Relaxed structures from a DFT study of a neutral Sb atom on As's site in clean GaAs(001)-c(4×4)α

They can include metastable forms and reference structures, such as a clean host or a free molecule. Learned potentials proposed many of the starting structures, and made any amorphous part.

A slab (As58Ga51H12Sb), relaxed in r2SCAN+rVV10 with the first 28 atoms held:
122
Lattice="11.2954 0 0 0 11.2954 0 0 0 32.5" pbc="T T F"
H 3.413 0.589 6
H 9.061 0.589 6
H 5.058 2.235 6
H 10.706 2.235 6
H 0.589 3.413 6
H 6.237 3.413 6
H 3.413 6.237 6
H 9.061 6.237 6
H 5.058 7.882 6
H 10.706 7.882 6
H 0.589 9.061 6
H 6.237 9.061 6
As 4.236 1.412 6.994
As 9.883 1.412 6.994
As 1.412 4.236 6.994
As 7.06 4.236 6.994
As 4.236 7.06 6.994
As 9.883 7.06 6.994
As 1.412 9.883 6.994
As 7.06 9.883 6.994
Ga 0 0 8.406
Ga 5.648 0 8.406
Ga 2.824 2.824 8.406
Ga 8.472 2.824 8.406
Ga 0 5.648 8.406
Ga 5.648 5.648 8.406
Ga 2.824 8.472 8.406
Ga 8.472 8.472 8.406
As 1.423 1.373 9.816
As 7.071 1.373 9.819
As 4.197 4.246 9.82
As 9.845 4.246 9.816
As 1.423 7.021 9.819
As 7.07 7.021 9.815
As 4.197 9.894 9.816
As 9.845 9.895 9.82
Ga 5.61 2.785 11.201
Ga 11.258 2.786 11.194
Ga 5.61 8.433 11.193
Ga 11.259 8.434 11.201
Ga 2.748 5.574 11.267
Ga 8.396 5.573 11.259
Ga 2.749 11.221 11.261
Ga 8.397 11.222 11.267
As 4.189 1.363 12.62
As 9.842 1.37 12.622
As 4.194 7.017 12.62
As 9.835 7.012 12.618
As 1.341 4.167 12.664
As 6.996 4.172 12.664
As 1.349 9.82 12.666
As 6.99 9.813 12.662
Ga 8.425 8.408 14.05
Ga 2.777 2.76 14.052
Ga 8.432 2.769 14.055
Ga 5.589 5.605 14.054
Ga 11.225 5.597 14.053
Ga 2.786 8.415 14.055
Ga 5.581 11.241 14.053
Ga 11.238 11.255 14.056
As 7.011 1.351 15.447
As 1.358 7.004 15.447
As 1.365 1.358 15.475
As 4.179 4.185 15.456
As 9.825 4.188 15.486
As 7.012 7.005 15.472
As 4.182 9.831 15.486
As 9.826 9.832 15.454
Ga 5.597 2.762 16.85
Ga 11.248 2.772 16.892
Ga 2.756 5.591 16.859
Ga 8.408 5.6 16.903
Ga 5.606 8.414 16.894
Ga 11.248 8.421 16.855
Ga 2.766 11.242 16.901
Ga 8.415 11.242 16.864
As 9.827 1.339 18.283
As 4.198 1.372 18.289
As 1.369 4.195 18.297
As 6.99 4.159 18.285
As 4.162 6.992 18.278
As 9.847 7.024 18.291
As 1.336 9.824 18.29
As 7.022 9.844 18.299
Ga 2.782 2.779 19.708
Ga 8.42 2.758 19.688
Ga 5.524 5.526 19.681
Ga 11.251 5.61 19.71
Ga 2.761 8.417 19.688
Ga 8.475 8.472 19.708
Ga 11.215 11.217 19.724
Ga 5.608 11.254 19.71
As 6.99 6.989 20.96
As 1.358 1.357 21.065
As 7.024 1.369 21.14
As 9.891 4.118 21.081
As 1.37 7.023 21.14
As 4.118 9.892 21.08
As 4.155 4.155 21.21
As 9.845 9.846 21.234
Ga 8.378 5.549 22.317
Ga 5.551 8.379 22.315
Ga 2.732 0.041 22.576
Ga 8.549 0.157 22.629
Ga 5.518 2.627 22.599
Ga 0.043 2.732 22.576
Ga 2.627 5.517 22.6
Ga 0.158 8.549 22.628
As 9.828 6.947 23.74
As 6.947 9.828 23.74
As 7.026 4.182 23.936
As 4.183 7.027 23.932
As 4.08 1.385 24.131
As 1.385 4.079 24.133
As 10.079 1.278 24.167
As 1.277 10.078 24.168
Ga 9.24 3.458 24.613
Ga 3.458 9.24 24.612
Ga 6.343 6.344 24.709
As 10.829 5.266 25.268
As 5.266 10.828 25.268
Sb 8.155 8.155 25.445

A slab (As58Ga51H12Sb), relaxed in r2SCAN+rVV10 with the first 28 atoms held:
122
Lattice="11.2954 0 0 0 11.2954 0 0 0 32.5" pbc="T T F"
H 3.413 0.589 6
H 9.061 0.589 6
H 5.058 2.235 6
H 10.706 2.235 6
H 0.589 3.413 6
H 6.237 3.413 6
H 3.413 6.237 6
H 9.061 6.237 6
H 5.058 7.882 6
H 10.706 7.882 6
H 0.589 9.061 6
H 6.237 9.061 6
As 4.236 1.412 6.994
As 9.883 1.412 6.994
As 1.412 4.236 6.994
As 7.06 4.236 6.994
As 4.236 7.06 6.994
As 9.883 7.06 6.994
As 1.412 9.883 6.994
As 7.06 9.883 6.994
Ga 0 0 8.406
Ga 5.648 0 8.406
Ga 2.824 2.824 8.406
Ga 8.472 2.824 8.406
Ga 0 5.648 8.406
Ga 5.648 5.648 8.406
Ga 2.824 8.472 8.406
Ga 8.472 8.472 8.406
As 1.423 1.373 9.816
As 7.071 1.373 9.819
As 4.197 4.247 9.82
As 9.845 4.246 9.816
As 1.423 7.021 9.819
As 7.07 7.021 9.815
As 4.197 9.894 9.816
As 9.845 9.895 9.82
Ga 5.61 2.785 11.2
Ga 11.258 2.786 11.195
Ga 5.61 8.433 11.193
Ga 11.258 8.434 11.201
Ga 2.749 5.574 11.267
Ga 8.396 5.573 11.259
Ga 2.749 11.221 11.261
Ga 8.398 11.222 11.268
As 4.189 1.364 12.62
As 9.842 1.37 12.622
As 4.194 7.017 12.62
As 9.834 7.012 12.617
As 1.341 4.167 12.665
As 6.995 4.172 12.664
As 1.348 9.82 12.666
As 6.991 9.812 12.662
Ga 2.776 2.76 14.053
Ga 8.432 2.769 14.055
Ga 5.589 5.606 14.055
Ga 11.224 5.598 14.052
Ga 2.785 8.414 14.055
Ga 8.424 8.406 14.052
Ga 5.582 11.243 14.051
Ga 11.239 11.255 14.057
As 7.011 1.352 15.448
As 1.357 7.003 15.447
As 1.365 1.358 15.477
As 4.179 4.186 15.456
As 9.824 4.189 15.484
As 7.011 7.003 15.476
As 4.183 9.832 15.481
As 9.825 9.831 15.454
Ga 5.598 2.764 16.851
Ga 11.246 2.774 16.89
Ga 2.755 5.59 16.859
Ga 8.409 5.596 16.906
Ga 5.602 8.417 16.893
Ga 11.247 8.421 16.856
Ga 2.772 11.242 16.899
Ga 8.415 11.24 16.863
As 9.828 1.338 18.28
As 4.2 1.373 18.291
As 1.37 4.191 18.297
As 6.991 4.154 18.291
As 4.154 6.999 18.276
As 9.847 7.023 18.293
As 1.342 9.825 18.286
As 7.017 9.847 18.299
Ga 8.417 2.741 19.695
Ga 2.781 2.774 19.712
Ga 5.52 5.534 19.67
Ga 11.255 5.609 19.708
Ga 2.754 8.419 19.696
Ga 8.469 8.471 19.704
Ga 11.23 11.227 19.715
Ga 5.609 11.26 19.716
As 6.977 6.994 20.958
As 1.367 1.351 21.083
As 9.898 4.106 21.069
As 4.114 9.9 21.083
As 7.026 1.356 21.167
As 4.154 4.165 21.197
As 1.364 7.022 21.151
As 9.857 9.852 21.206
Ga 8.374 5.531 22.284
Ga 5.542 8.398 22.319
Ga 2.738 0.026 22.605
Ga 8.581 0.135 22.635
Ga 0.048 2.738 22.583
Ga 5.514 2.651 22.596
Ga 2.634 5.516 22.603
Ga 0.133 8.553 22.624
As 9.767 6.965 23.718
As 7.042 9.742 23.746
As 7.03 4.192 23.933
As 4.193 7.025 23.936
As 4.036 1.464 24.118
As 1.361 4.114 24.145
As 10.088 1.285 24.179
As 1.255 10.063 24.175
Ga 9.241 3.468 24.605
Ga 6.4 6.394 24.631
Ga 3.404 9.189 24.682
As 8.121 8.064 25.237
As 10.788 5.306 25.263
Sb 5.335 10.879 25.47

A slab (As58Ga51H12Sb), relaxed in r2SCAN+rVV10 with the first 28 atoms held:
122
Lattice="11.2954 0 0 0 11.2954 0 0 0 32.5" pbc="T T F"
H 3.413 0.589 6
H 9.061 0.589 6
H 5.058 2.235 6
H 10.706 2.235 6
H 0.589 3.413 6
H 6.237 3.413 6
H 3.413 6.237 6
H 9.061 6.237 6
H 5.058 7.882 6
H 10.706 7.882 6
H 0.589 9.061 6
H 6.237 9.061 6
As 4.236 1.412 6.994
As 9.883 1.412 6.994
As 1.412 4.236 6.994
As 7.06 4.236 6.994
As 4.236 7.06 6.994
As 9.883 7.06 6.994
As 1.412 9.883 6.994
As 7.06 9.883 6.994
Ga 0 0 8.406
Ga 5.648 0 8.406
Ga 2.824 2.824 8.406
Ga 8.472 2.824 8.406
Ga 0 5.648 8.406
Ga 5.648 5.648 8.406
Ga 2.824 8.472 8.406
Ga 8.472 8.472 8.406
As 1.423 1.373 9.815
As 7.071 1.373 9.819
As 4.197 4.246 9.82
As 9.845 4.247 9.816
As 1.423 7.021 9.819
As 7.071 7.02 9.815
As 4.197 9.895 9.816
As 9.845 9.895 9.82
Ga 5.61 2.784 11.201
Ga 11.258 2.786 11.194
Ga 5.61 8.433 11.192
Ga 11.259 8.434 11.201
Ga 2.749 5.574 11.267
Ga 8.396 5.573 11.26
Ga 2.749 11.221 11.261
Ga 8.398 11.222 11.267
As 4.188 1.362 12.621
As 9.843 1.371 12.621
As 4.194 7.018 12.62
As 9.835 7.012 12.618
As 1.341 4.168 12.664
As 6.995 4.171 12.664
As 1.349 9.82 12.667
As 6.99 9.813 12.661
Ga 2.776 2.76 14.051
Ga 8.432 2.768 14.055
Ga 5.589 5.606 14.053
Ga 11.226 5.598 14.053
Ga 2.786 8.415 14.055
Ga 8.423 8.408 14.051
Ga 5.581 11.24 14.053
Ga 11.239 11.255 14.057
As 7.013 1.348 15.446
As 1.358 7.005 15.448
As 1.364 1.359 15.476
As 4.177 4.187 15.454
As 9.824 4.19 15.483
As 7.012 7.003 15.474
As 4.183 9.829 15.486
As 9.824 9.833 15.454
Ga 5.601 2.765 16.843
Ga 11.243 2.772 16.891
Ga 2.754 5.589 16.861
Ga 8.413 5.602 16.906
Ga 5.603 8.409 16.896
Ga 11.247 8.423 16.855
Ga 2.769 11.244 16.899
Ga 8.413 11.238 16.869
As 9.822 1.342 18.286
As 4.206 1.375 18.281
As 1.36 4.197 18.296
As 6.994 4.157 18.282
As 4.159 6.988 18.283
As 9.851 7.027 18.297
As 1.335 9.829 18.287
As 7.023 9.832 18.302
Ga 2.782 2.781 19.691
Ga 8.418 2.761 19.696
Ga 5.536 5.527 19.68
Ga 11.248 5.612 19.722
Ga 2.75 8.415 19.684
Ga 8.476 8.464 19.722
Ga 11.216 11.224 19.721
Ga 5.612 11.253 19.7
As 7.001 6.97 20.981
As 1.365 1.365 21.057
As 7.031 1.354 21.146
As 9.878 4.128 21.094
As 4.11 9.897 21.059
As 4.153 4.154 21.195
As 1.364 7.03 21.155
As 9.851 9.856 21.235
Ga 5.555 8.401 22.286
Ga 8.367 5.526 22.379
Ga 2.699 0.007 22.565
Ga 5.454 2.566 22.56
Ga 0.062 2.759 22.56
Ga 2.663 5.541 22.595
Ga 0.136 8.549 22.649
Ga 8.579 0.172 22.652
As 6.988 9.806 23.724
As 9.767 6.992 23.776
As 4.206 7.074 23.926
As 4.059 1.326 24.113
As 1.392 4.134 24.119
As 10.175 1.268 24.16
Sb 6.952 4.088 24.212
As 1.264 10.072 24.182
Ga 3.458 9.257 24.609
Ga 9.404 3.447 24.727
Ga 6.389 6.53 24.739
As 10.891 5.351 25.305
As 8.126 8.191 25.263
As 5.295 10.807 25.263

A slab (As58Ga51H12Sb), relaxed in r2SCAN+rVV10 with the first 28 atoms held:
122
Lattice="11.2954 0 0 0 11.2954 0 0 0 32.5" pbc="T T F"
H 3.413 0.589 6
H 9.061 0.589 6
H 5.058 2.235 6
H 10.706 2.235 6
H 0.589 3.413 6
H 6.237 3.413 6
H 3.413 6.237 6
H 9.061 6.237 6
H 5.058 7.882 6
H 10.706 7.882 6
H 0.589 9.061 6
H 6.237 9.061 6
As 4.236 1.412 6.994
As 9.883 1.412 6.994
As 1.412 4.236 6.994
As 7.06 4.236 6.994
As 4.236 7.06 6.994
As 9.883 7.06 6.994
As 1.412 9.883 6.994
As 7.06 9.883 6.994
Ga 0 0 8.406
Ga 5.648 0 8.406
Ga 2.824 2.824 8.406
Ga 8.472 2.824 8.406
Ga 0 5.648 8.406
Ga 5.648 5.648 8.406
Ga 2.824 8.472 8.406
Ga 8.472 8.472 8.406
As 1.423 1.373 9.815
As 7.071 1.373 9.819
As 4.197 4.247 9.82
As 9.845 4.246 9.816
As 1.423 7.021 9.819
As 7.07 7.02 9.814
As 4.197 9.894 9.816
As 9.845 9.895 9.82
Ga 5.61 2.785 11.201
Ga 11.258 2.785 11.195
Ga 5.609 8.432 11.193
Ga 11.259 8.435 11.201
Ga 2.748 5.574 11.268
Ga 8.395 5.572 11.258
Ga 2.749 11.222 11.26
Ga 8.398 11.222 11.268
As 4.189 1.363 12.62
As 9.842 1.37 12.623
As 4.194 7.018 12.621
As 9.835 7.011 12.614
As 1.341 4.167 12.665
As 6.995 4.172 12.665
As 1.349 9.821 12.667
As 6.99 9.812 12.662
Ga 8.425 8.404 14.049
Ga 2.777 2.76 14.051
Ga 8.432 2.768 14.056
Ga 5.588 5.606 14.055
Ga 11.223 5.599 14.051
Ga 2.787 8.416 14.056
Ga 5.581 11.242 14.052
Ga 11.24 11.257 14.058
As 7.01 1.35 15.447
As 1.356 7.005 15.444
As 1.366 1.361 15.478
As 4.178 4.185 15.456
As 9.824 4.191 15.484
As 7.013 7.003 15.475
As 4.184 9.832 15.486
As 9.826 9.829 15.451
Ga 5.597 2.762 16.85
Ga 11.251 2.781 16.892
Ga 2.753 5.593 16.856
Ga 8.405 5.593 16.908
Ga 5.609 8.416 16.895
Ga 11.247 8.42 16.855
Ga 2.769 11.243 16.902
Ga 8.416 11.237 16.861
As 9.829 1.34 18.27
As 4.197 1.376 18.293
As 1.369 4.204 18.304
As 6.988 4.15 18.293
As 4.16 6.993 18.271
As 9.847 7.021 18.292
As 1.338 9.824 18.287
As 7.026 9.844 18.304
Ga 8.421 2.737 19.689
Ga 2.783 2.787 19.713
Ga 5.513 5.525 19.675
Ga 11.245 5.614 19.722
Ga 2.762 8.416 19.683
Ga 8.476 8.462 19.711
Ga 11.222 11.232 19.711
Ga 5.611 11.259 19.711
As 6.98 6.977 20.956
As 1.36 1.365 21.069
As 9.888 4.101 21.077
As 4.117 9.897 21.072
As 7.027 1.359 21.16
As 4.152 4.16 21.222
As 1.372 7.033 21.151
As 9.858 9.859 21.215
Ga 8.344 5.5 22.3
Ga 5.534 8.373 22.303
Ga 2.766 0.072 22.574
Ga 8.554 0.126 22.641
Ga 5.532 2.644 22.614
Ga 0.029 2.722 22.588
Ga 2.614 5.516 22.619
Ga 0.234 8.653 22.609
As 6.957 9.766 23.757
As 4.17 7.037 23.936
Sb 9.816 7.006 23.861
As 7.023 4.191 23.971
As 4.116 1.388 24.142
As 10.068 1.257 24.173
As 1.396 4.041 24.151
As 1.319 10.147 24.177
Ga 3.481 9.262 24.614
Ga 9.229 3.428 24.656
Ga 6.358 6.397 24.672
As 5.3 10.823 25.271
As 10.858 5.133 25.428
As 7.932 8.153 25.385

A slab (As58Ga51H12Sb), relaxed in r2SCAN+rVV10 with the first 28 atoms held:
122
Lattice="11.2954 0 0 0 11.2954 0 0 0 32.5" pbc="T T F"
H 3.413 0.589 6
H 9.061 0.589 6
H 5.058 2.235 6
H 10.706 2.235 6
H 0.589 3.413 6
H 6.237 3.413 6
H 3.413 6.237 6
H 9.061 6.237 6
H 5.058 7.882 6
H 10.706 7.882 6
H 0.589 9.061 6
H 6.237 9.061 6
As 4.236 1.412 6.994
As 9.883 1.412 6.994
As 1.412 4.236 6.994
As 7.06 4.236 6.994
As 4.236 7.06 6.994
As 9.883 7.06 6.994
As 1.412 9.883 6.994
As 7.06 9.883 6.994
Ga 0 0 8.406
Ga 5.648 0 8.406
Ga 2.824 2.824 8.406
Ga 8.472 2.824 8.406
Ga 0 5.648 8.406
Ga 5.648 5.648 8.406
Ga 2.824 8.472 8.406
Ga 8.472 8.472 8.406
As 1.423 1.373 9.816
As 7.071 1.373 9.819
As 4.197 4.246 9.82
As 9.845 4.246 9.816
As 1.423 7.021 9.819
As 7.07 7.021 9.814
As 4.197 9.894 9.816
As 9.845 9.895 9.82
Ga 5.61 2.785 11.201
Ga 11.258 2.786 11.195
Ga 5.609 8.432 11.193
Ga 11.259 8.434 11.201
Ga 2.748 5.574 11.267
Ga 8.396 5.573 11.259
Ga 2.749 11.221 11.261
Ga 8.397 11.221 11.268
As 4.189 1.363 12.62
As 9.842 1.37 12.622
As 4.193 7.017 12.62
As 9.834 7.012 12.617
As 1.341 4.168 12.665
As 6.996 4.172 12.664
As 1.349 9.82 12.666
As 6.989 9.812 12.661
Ga 2.777 2.76 14.051
Ga 8.432 2.769 14.054
Ga 5.589 5.605 14.054
Ga 11.224 5.6 14.053
Ga 2.786 8.415 14.056
Ga 8.423 8.406 14.051
Ga 5.581 11.241 14.053
Ga 11.239 11.255 14.057
As 7.011 1.351 15.446
As 1.357 7.006 15.449
As 1.366 1.359 15.475
As 4.18 4.185 15.455
As 9.825 4.189 15.483
As 7.011 7.002 15.475
As 4.181 9.831 15.486
As 9.824 9.83 15.453
Ga 5.597 2.76 16.85
Ga 11.251 2.776 16.891
Ga 2.756 5.591 16.856
Ga 8.406 5.593 16.905
Ga 5.604 8.413 16.896
Ga 11.245 8.423 16.858
Ga 2.767 11.244 16.901
Ga 8.417 11.243 16.862
As 9.83 1.344 18.279
As 4.197 1.374 18.293
As 6.991 4.148 18.291
As 1.376 4.193 18.299
As 4.156 6.991 18.278
As 9.85 7.014 18.291
As 1.329 9.837 18.29
As 7.022 9.847 18.295
Ga 8.424 2.745 19.698
Ga 2.785 2.78 19.72
Ga 5.518 5.519 19.674
Ga 11.255 5.6 19.714
Ga 2.745 8.42 19.678
Ga 8.476 8.468 19.694
Ga 11.222 11.244 19.731
Ga 5.611 11.258 19.709
As 6.985 6.984 20.939
As 1.357 1.383 21.099
As 9.898 4.105 21.089
As 1.362 7.028 21.143
As 4.106 9.895 21.06
As 7.031 1.356 21.157
As 4.157 4.155 21.225
As 9.849 9.853 21.207
Ga 8.382 5.547 22.292
Ga 5.514 8.357 22.278
Ga 2.746 0.041 22.578
Ga 8.523 0.09 22.644
Ga 5.537 2.634 22.614
Ga 0.054 2.773 22.631
Ga 2.634 5.539 22.606
Ga 0.146 8.57 22.617
As 9.753 7.023 23.712
As 6.947 9.736 23.709
As 7.047 4.216 23.938
As 4.193 7.024 23.942
As 4.125 1.351 24.141
As 1.351 4.182 24.17
As 1.309 10.059 24.166
Sb 10.126 1.18 24.423
Ga 6.402 6.41 24.618
Ga 3.493 9.234 24.612
Ga 9.241 3.572 24.741
As 8.084 8.111 25.225
As 10.808 5.423 25.288
As 5.32 10.789 25.269

A slab (As58Ga51H12Sb), relaxed in r2SCAN+rVV10 with the first 28 atoms held:
122
Lattice="11.2954 0 0 0 11.2954 0 0 0 32.5" pbc="T T F"
H 3.413 0.589 6
H 9.061 0.589 6
H 5.058 2.235 6
H 10.706 2.235 6
H 0.589 3.413 6
H 6.237 3.413 6
H 3.413 6.237 6
H 9.061 6.237 6
H 5.058 7.882 6
H 10.706 7.882 6
H 0.589 9.061 6
H 6.237 9.061 6
As 4.236 1.412 6.994
As 9.883 1.412 6.994
As 1.412 4.236 6.994
As 7.06 4.236 6.994
As 4.236 7.06 6.994
As 9.883 7.06 6.994
As 1.412 9.883 6.994
As 7.06 9.883 6.994
Ga 0 0 8.406
Ga 5.648 0 8.406
Ga 2.824 2.824 8.406
Ga 8.472 2.824 8.406
Ga 0 5.648 8.406
Ga 5.648 5.648 8.406
Ga 2.824 8.472 8.406
Ga 8.472 8.472 8.406
As 1.423 1.373 9.815
As 7.071 1.373 9.819
As 4.197 4.247 9.82
As 9.845 4.246 9.816
As 1.423 7.021 9.819
As 7.07 7.021 9.814
As 4.197 9.894 9.816
As 9.845 9.895 9.82
Ga 5.61 2.786 11.201
Ga 11.258 2.785 11.194
Ga 5.61 8.433 11.193
Ga 11.259 8.434 11.201
Ga 2.749 5.574 11.267
Ga 8.396 5.573 11.259
Ga 2.748 11.221 11.261
Ga 8.398 11.222 11.268
As 4.188 1.364 12.619
As 9.842 1.37 12.622
As 4.194 7.017 12.62
As 9.835 7.011 12.617
As 1.341 4.167 12.664
As 6.996 4.172 12.665
As 1.349 9.819 12.667
As 6.99 9.812 12.662
Ga 2.777 2.76 14.052
Ga 8.433 2.769 14.056
Ga 5.59 5.607 14.055
Ga 11.225 5.598 14.053
Ga 2.787 8.414 14.056
Ga 8.424 8.406 14.051
Ga 5.58 11.242 14.051
Ga 11.238 11.255 14.057
As 7.009 1.351 15.445
As 1.358 7.003 15.447
As 1.367 1.358 15.475
As 4.18 4.186 15.455
As 9.826 4.189 15.485
As 7.011 7.005 15.476
As 4.182 9.832 15.484
As 9.824 9.831 15.454
Ga 5.597 2.762 16.848
Ga 11.25 2.772 16.891
Ga 2.758 5.591 16.859
Ga 8.41 5.598 16.905
Ga 5.606 8.419 16.896
Ga 11.248 8.421 16.855
Ga 2.767 11.241 16.902
Ga 8.411 11.24 16.863
As 9.827 1.336 18.276
As 4.201 1.369 18.29
As 1.378 4.188 18.297
As 6.99 4.154 18.285
As 4.155 7.003 18.276
As 9.849 7.025 18.292
As 1.334 9.827 18.292
As 7.019 9.849 18.306
Ga 8.418 2.744 19.686
Ga 2.786 2.767 19.714
Ga 5.523 5.535 19.664
Ga 11.261 5.609 19.702
Ga 2.756 8.426 19.697
Ga 8.477 8.475 19.708
Ga 11.211 11.222 19.724
Ga 5.604 11.259 19.723
As 6.988 6.991 20.948
As 1.354 1.35 21.076
As 9.896 4.113 21.058
As 1.366 7.024 21.145
As 4.105 9.907 21.097
As 7.031 1.361 21.16
As 4.164 4.16 21.193
As 9.85 9.849 21.239
Ga 8.394 5.546 22.285
Ga 5.539 8.379 22.3
Ga 2.687 0.019 22.615
Ga 0.033 2.738 22.569
Ga 5.561 2.685 22.599
Ga 2.642 5.518 22.585
Ga 0.146 8.54 22.643
Ga 8.559 0.147 22.658
As 9.776 6.971 23.73
As 6.989 9.742 23.761
As 7.07 4.21 23.927
As 4.208 6.998 23.924
As 1.361 4.113 24.117
As 10.093 1.286 24.182
As 1.28 10.019 24.203
Sb 4.072 1.442 24.364
Ga 9.265 3.473 24.62
Ga 6.417 6.398 24.631
Ga 3.477 9.186 24.638
As 8.12 8.074 25.241
As 10.813 5.309 25.269
As 5.356 10.613 25.404

A slab (As58Ga51H12Sb), relaxed in r2SCAN+rVV10 with the first 28 atoms held:
122
Lattice="11.2954 0 0 0 11.2954 0 0 0 32.5" pbc="T T F"
H 3.413 0.589 6
H 9.061 0.589 6
H 5.058 2.235 6
H 10.706 2.235 6
H 0.589 3.413 6
H 6.237 3.413 6
H 3.413 6.237 6
H 9.061 6.237 6
H 5.058 7.882 6
H 10.706 7.882 6
H 0.589 9.061 6
H 6.237 9.061 6
As 4.236 1.412 6.994
As 9.883 1.412 6.994
As 1.412 4.236 6.994
As 7.06 4.236 6.994
As 4.236 7.06 6.994
As 9.883 7.06 6.994
As 1.412 9.883 6.994
As 7.06 9.883 6.994
Ga 0 0 8.406
Ga 5.648 0 8.406
Ga 2.824 2.824 8.406
Ga 8.472 2.824 8.406
Ga 0 5.648 8.406
Ga 5.648 5.648 8.406
Ga 2.824 8.472 8.406
Ga 8.472 8.472 8.406
As 1.423 1.373 9.814
As 7.071 1.373 9.82
As 4.197 4.246 9.821
As 9.845 4.246 9.816
As 1.423 7.021 9.82
As 7.07 7.02 9.811
As 4.197 9.894 9.816
As 9.845 9.895 9.821
Ga 5.61 2.784 11.203
Ga 11.258 2.785 11.193
Ga 5.611 8.431 11.189
Ga 11.259 8.435 11.203
Ga 2.748 5.573 11.269
Ga 8.394 5.574 11.256
Ga 2.749 11.222 11.26
Ga 8.398 11.223 11.27
As 4.188 1.361 12.622
As 9.844 1.372 12.623
As 4.198 7.017 12.619
As 9.83 7.012 12.616
As 1.339 4.166 12.665
As 6.995 4.176 12.664
As 1.351 9.822 12.668
As 6.99 9.808 12.659
Ga 11.217 5.596 14.049
Ga 5.58 11.233 14.049
Ga 2.775 2.758 14.054
Ga 8.435 2.777 14.053
Ga 5.588 5.605 14.058
Ga 2.794 8.418 14.053
Ga 8.424 8.407 14.054
Ga 11.241 11.257 14.06
As 7.012 1.349 15.428
As 1.357 7.005 15.428
As 1.366 1.359 15.485
As 4.176 4.183 15.457
As 9.823 4.191 15.495
As 7.011 7.004 15.48
As 4.185 9.829 15.495
As 9.826 9.832 15.455
Ga 5.598 2.744 16.836
Ga 2.739 5.591 16.845
Ga 11.262 8.422 16.844
Ga 11.249 2.776 16.903
Ga 8.405 5.602 16.917
Ga 5.608 8.41 16.909
Ga 2.77 11.243 16.912
Ga 8.417 11.255 16.854
As 9.831 1.337 18.291
As 4.201 1.375 18.302
As 6.983 4.13 18.276
As 1.373 4.197 18.309
As 4.133 6.986 18.269
As 9.871 7.03 18.285
As 1.334 9.828 18.297
As 7.028 9.868 18.293
Ga 5.439 5.441 19.632
Ga 8.415 2.741 19.7
Ga 2.778 2.774 19.73
Ga 11.255 5.612 19.728
Ga 2.744 8.412 19.7
Ga 8.559 8.555 19.67
Ga 11.239 11.241 19.745
Ga 5.61 11.258 19.728
Sb 6.986 6.984 20.986
As 1.37 1.368 21.103
As 9.918 4.079 21.082
As 4.078 9.919 21.081
As 7.028 1.36 21.173
As 1.362 7.027 21.173
As 4.134 4.134 21.253
As 9.882 9.882 21.259
Ga 8.454 5.44 22.411
Ga 5.443 8.455 22.408
Ga 2.733 0.042 22.606
Ga 5.541 2.632 22.641
Ga 0.044 2.734 22.605
Ga 2.631 5.54 22.641
Ga 8.555 0.154 22.673
Ga 0.155 8.556 22.672
As 9.793 6.965 23.8
As 6.966 9.793 23.801
As 7.042 4.151 24.044
As 4.154 7.042 24.039
As 10.09 1.285 24.202
As 4.117 1.355 24.164
As 1.356 4.116 24.166
As 1.285 10.089 24.204
Ga 6.397 6.396 24.61
Ga 9.268 3.464 24.714
Ga 3.465 9.267 24.713
As 8.079 8.078 25.258
As 10.829 5.308 25.356
As 5.308 10.829 25.356
